Relaxed structures: P-3m1 CaMg2N2(0001) on F-43m GaN(111)A

3 cells of CaMg2N2(0001) on 4 of GaN(111)A, with [01-10] along [10-1]; the film is strained by +4.2% and +4.2% in the plane and −2.5% along its normal. The learned potential PET-MAD placed the film on the substrate, for up to three pairs of terminations. DFT then relaxed up to 6 Å on each side of the interface, with the rest of the substrate held and the rest of the film rigid, and the same atoms of each slab alone.

The interface (9 Ca, 36 Ga, 18 Mg and 54 N atoms), relaxed in r2SCAN+rVV10:
117
Lattice="6.359 0 0 -3.1795 5.5071 0 0 0 53.76" pbc="T T F"
Ga -1.561 2.764 6.552
N -1.587 2.752 8.481
N 0.002 0 8.603
N 3.179 0 8.603
N 1.591 2.751 8.604
Ga 1.591 0.917 9.009
Ga 4.771 0.885 9.069
Ga 0.03 3.687 9.071
Ga 3.155 3.686 9.068
N 1.592 0.918 11.075
N 4.771 0.925 11.075
N -0.004 3.667 11.077
N 3.188 3.667 11.075
Ga 0.008 1.832 11.675
Ga 3.177 1.832 11.675
Ga -1.588 4.595 11.675
Ga 1.592 4.589 11.675
N 0 1.836 13.643
N 3.179 1.836 13.643
N -1.59 4.589 13.643
N 1.59 4.589 13.643
Ga 0 0 14.292
Ga 3.179 0 14.292
Ga -1.59 2.754 14.292
Ga 1.59 2.754 14.292
N 0 0 16.239
N 3.179 0 16.239
N -1.59 2.754 16.239
N 1.59 2.754 16.239
Ga 1.59 0.918 16.889
Ga 4.769 0.918 16.889
Ga 0 3.671 16.889
Ga 3.179 3.671 16.889
N 1.59 0.918 18.835
N 4.769 0.918 18.835
N 0 3.671 18.835
N 3.179 3.671 18.835
Ga 0 1.836 19.485
Ga 3.179 1.836 19.485
Ga -1.59 4.589 19.485
Ga 1.59 4.589 19.485
N 0 1.836 21.432
N 3.179 1.836 21.432
N -1.59 4.589 21.432
N 1.59 4.589 21.432
Ga 0 0 22.081
Ga 3.179 0 22.081
Ga -1.59 2.754 22.081
Ga 1.59 2.754 22.081
N 0 0 24.028
N 3.179 0 24.028
N -1.59 2.754 24.028
N 1.59 2.754 24.028
Ga 1.59 0.918 24.677
Ga 4.769 0.918 24.677
Ga 0 3.671 24.677
Ga 3.179 3.671 24.677
N 1.617 0.88 26.626
N 4.787 0.96 26.626
N 0 3.671 26.605
N 3.133 3.666 26.626
Ga 0.058 1.837 27.27
Ga 3.178 1.835 27.264
Ga -1.619 4.537 27.27
Ga 1.559 4.639 27.271
N 0.191 1.845 29.194
N -1.679 4.415 29.194
N 1.483 4.751 29.194
N 3.177 1.835 29.287
Ga -1.435 2.592 29.761
Ga 1.647 2.969 29.763
Ga -0.218 5.45 29.761
Mg 3.179 5.506 30.102
Mg 3.176 1.835 31.482
Mg -0.005 3.671 31.746
N 2.399 0.018 31.842
N 5.138 2.071 31.843
N 1.988 3.414 31.843
Ca 4.403 0.087 33.313
Ca 1.046 1.64 33.308
Ca 4.072 3.769 33.316
N 3.174 1.834 34.907
N -0.007 3.67 34.899
N 3.173 5.505 34.879
Mg -1.075 1.885 35.442
Mg 2.072 3.634 35.442
Mg -1.017 5.488 35.442
Mg 3.173 1.833 37.09
Mg -0.007 3.669 37.09
Mg 3.173 5.505 37.09
N 5.292 1.834 37.633
N 2.113 3.669 37.633
N -1.067 5.505 37.633
Ca 1.053 1.833 39.213
Ca 4.232 3.669 39.213
Ca 1.053 5.504 39.213
N 3.174 1.833 40.79
N -0.006 3.669 40.79
N 3.174 5.505 40.79
Mg 5.293 1.833 41.335
Mg 2.113 3.669 41.335
Mg -1.066 5.504 41.335
Mg 3.172 1.833 42.977
Mg -0.007 3.669 42.977
Mg 3.172 5.505 42.977
N 5.292 1.833 43.512
N 2.112 3.668 43.512
N -1.068 5.504 43.512
Ca 1.056 1.835 45.095
Ca 4.236 3.67 45.095
Ca 1.056 5.506 45.095
N 3.172 1.831 46.661
N -0.008 3.666 46.661
N 3.172 5.502 46.661
Mg 5.29 1.831 47.224
Mg 2.111 3.666 47.224
Mg -1.069 5.502 47.224

The strained slab of P-3m1 CaMg2N2(0001) alone (9 Ca, 18 Mg and 18 N atoms), relaxed in r2SCAN+rVV10:
45
Lattice="6.359 0 0 -3.1795 5.5071 0 0 0 30.24" pbc="T T F"
Mg 3.168 1.832 7.102
Mg -0.013 3.668 7.102
Mg 3.167 5.504 7.102
N 5.287 1.832 7.673
N 2.107 3.668 7.673
N -1.072 5.504 7.673
Ca 1.048 1.832 9.228
Ca 4.227 3.667 9.229
Ca 1.048 5.503 9.229
N 3.166 1.832 10.805
N -0.013 3.667 10.805
N 3.166 5.503 10.805
Mg 5.286 1.832 11.353
Mg 2.106 3.667 11.353
Mg -1.073 5.503 11.353
Mg 3.166 1.831 12.999
Mg -0.013 3.667 12.999
Mg 3.166 5.503 12.999
N 5.285 1.832 13.543
N 2.106 3.667 13.543
N -1.074 5.503 13.543
Ca 1.046 1.831 15.122
Ca 4.226 3.667 15.122
Ca 1.046 5.502 15.122
N 3.167 1.831 16.699
N -0.012 3.667 16.699
N 3.167 5.503 16.699
Mg 5.286 1.831 17.244
Mg 2.107 3.667 17.244
Mg -1.073 5.502 17.244
Mg 3.166 1.831 18.886
Mg -0.014 3.667 18.886
Mg 3.166 5.503 18.886
N 5.285 1.831 19.422
N 2.105 3.666 19.422
N -1.074 5.502 19.422
Ca 1.05 1.833 21.004
Ca 4.229 3.668 21.004
Ca 1.05 5.504 21.004
N 3.165 1.829 22.57
N -0.014 3.664 22.57
N 3.165 5.5 22.57
Mg 5.284 1.829 23.133
Mg 2.104 3.664 23.133
Mg -1.075 5.5 23.133

The interface (9 Ca, 36 Ga, 18 Mg and 54 N atoms), relaxed in r2SCAN+rVV10:
117
Lattice="6.359 0 0 -3.1795 5.5071 0 0 0 56" pbc="T T F"
N 1.621 2.769 7.567
N 4.746 2.767 7.57
N 3.185 5.475 7.57
Ga 3.185 3.671 8.113
Ga 1.376 1.044 8.182
Ga 4.993 1.042 8.184
Ga 0.004 3.416 8.183
N 1.61 0.908 10.114
N 4.754 0.907 10.114
N 0.002 3.691 10.113
N 3.182 3.671 10.133
Ga 0.002 1.836 10.782
Ga 3.182 1.857 10.753
Ga -1.606 4.579 10.752
Ga 1.61 4.579 10.753
N 0 1.836 12.704
N 3.179 1.836 12.704
N -1.59 4.589 12.704
N 1.59 4.589 12.704
Ga 0 0 13.353
Ga 3.179 0 13.353
Ga -1.59 2.754 13.353
Ga 1.59 2.754 13.353
N 0 0 15.3
N 3.179 0 15.3
N -1.59 2.754 15.3
N 1.59 2.754 15.3
Ga 1.59 0.918 15.949
Ga 4.769 0.918 15.949
Ga 0 3.671 15.949
Ga 3.179 3.671 15.949
N 1.59 0.918 17.896
N 4.769 0.918 17.896
N 0 3.671 17.896
N 3.179 3.671 17.896
Ga 0 1.836 18.545
Ga 3.179 1.836 18.545
Ga -1.59 4.589 18.545
Ga 1.59 4.589 18.545
N 0 1.836 20.492
N 3.179 1.836 20.492
N -1.59 4.589 20.492
N 1.59 4.589 20.492
Ga 0 0 21.142
Ga 3.179 0 21.142
Ga -1.59 2.754 21.142
Ga 1.59 2.754 21.142
N 0 0 23.088
N 3.179 0 23.088
N -1.59 2.754 23.088
N 1.59 2.754 23.088
Ga 1.59 0.918 23.738
Ga 4.769 0.918 23.738
Ga 0 3.671 23.738
Ga 3.179 3.671 23.738
N 1.616 0.933 25.699
N 4.743 0.933 25.699
N 3.179 3.641 25.699
N 0 3.671 25.669
Ga 0 1.841 26.283
Ga -1.585 4.586 26.283
Ga 1.585 4.587 26.283
Ga 3.179 1.835 26.483
N 0.002 1.812 28.205
N -1.611 4.599 28.205
N 1.609 4.602 28.205
Ga 0 0 28.573
N 3.179 1.835 28.671
Ga -1.432 2.84 29.087
Ga 1.435 2.847 29.087
Ga -0.004 5.326 29.088
N -0.001 3.671 30.193
Mg 0.001 3.67 32.206
Mg 3.181 1.833 32.39
Mg 3.18 5.505 32.398
N 2.099 0.035 32.979
N 5.278 1.796 32.979
N 2.163 3.669 32.979
Ca 1.047 1.861 34.475
Ca -2.088 3.667 34.475
Ca 1.043 5.479 34.475
N 3.18 1.833 36.086
N 0.001 3.669 36.075
N 3.18 5.505 36.087
Mg 2.115 0.005 36.608
Mg 5.296 1.825 36.608
Mg 2.13 3.669 36.608
Mg 3.18 1.833 38.266
Mg 0.001 3.669 38.266
Mg 3.18 5.504 38.266
N 5.3 1.833 38.81
N 2.12 3.669 38.81
N -1.059 5.505 38.81
Ca 1.06 1.832 40.389
Ca 4.24 3.668 40.389
Ca 1.06 5.504 40.389
N 3.181 1.833 41.967
N 0.002 3.669 41.967
N -3.178 5.504 41.967
Mg 5.3 1.832 42.511
Mg 2.121 3.668 42.511
Mg -1.059 5.504 42.511
Mg 3.18 1.833 44.153
Mg 0 3.668 44.153
Mg 3.18 5.504 44.153
N 5.299 1.832 44.689
N 2.12 3.668 44.689
N -1.06 5.504 44.689
Ca 1.064 1.834 46.271
Ca -2.115 3.67 46.271
Ca 1.064 5.506 46.271
N 3.18 1.83 47.838
N 0 3.666 47.838
N 3.18 5.502 47.838
Mg 5.298 1.83 48.4
Mg 2.118 3.666 48.4
Mg -1.061 5.502 48.4
